Relaxed point defects in Re9Si10Al8 (P4/nmm)

Each is one defect in a periodic cell, named by the atoms that it adds and removes. Nearby atoms may have rearranged, and its site needn't be the most stable one. Unless it was free, the lattice is the bulk crystal's, which may come from another functional.

One interstitial H atom (Al16HRe18Si20), relaxed in r2SCAN with the lattice free:
55
Lattice="-0.0006 -0.0036 7.9916 9.5387 -0.0013 -0.0007 -0.0013 9.554 -0.0043" pbc="T T T"
Si 2.42 2.409 0.745
Al 5.568 2.411 0.715
Al 8.737 2.379 0.689
Al 2.398 5.579 0.7
Al 5.576 5.563 0.683
Al 8.753 5.554 0.681
Al 2.396 8.723 0.698
Al 5.577 8.738 0.682
Al 8.758 8.694 0.776
Re 0.831 0.818 2.114
Re 3.963 0.814 2.118
Re 7.165 0.788 2.128
Re 0.831 3.949 2.115
Re 3.961 3.955 2.116
Re 7.165 3.977 2.131
Re 0.802 7.144 2.133
Re 7.162 7.142 2.104
Re 3.991 7.157 2.131
Si 2.396 2.382 3.349
Si 5.575 2.382 3.309
Si 8.756 2.383 3.303
Si 2.396 5.562 3.311
Si 5.573 5.56 3.307
Si 8.758 5.553 3.306
Si 2.395 8.751 3.306
Si 5.573 8.753 3.302
Si 8.757 8.752 3.318
Si 7.159 7.147 4.622
Si 0.81 0.796 4.67
Si 3.989 0.784 4.671
Si 7.156 0.8 4.665
Si 0.802 3.975 4.668
Si 3.989 3.983 4.664
Si 7.166 3.972 4.665
Si 0.811 7.146 4.663
Si 3.986 7.156 4.667
Re 5.563 2.391 5.838
Re 8.757 2.384 5.839
Re 2.397 5.559 5.843
Re 8.731 8.725 5.843
Re 2.389 8.756 5.847
Re 2.405 2.392 5.865
Re 5.6 5.588 5.86
Re 8.729 5.586 5.858
Re 5.607 8.727 5.86
H 8.757 0.051 7.308
Al 3.987 0.79 7.3
Al 0.915 0.851 7.319
Al 7.064 0.857 7.294
Al 0.807 3.97 7.292
Al 3.983 3.982 7.285
Al 7.164 3.953 7.277
Al 0.829 7.129 7.274
Si 7.156 7.123 7.251
Al 3.969 7.152 7.275
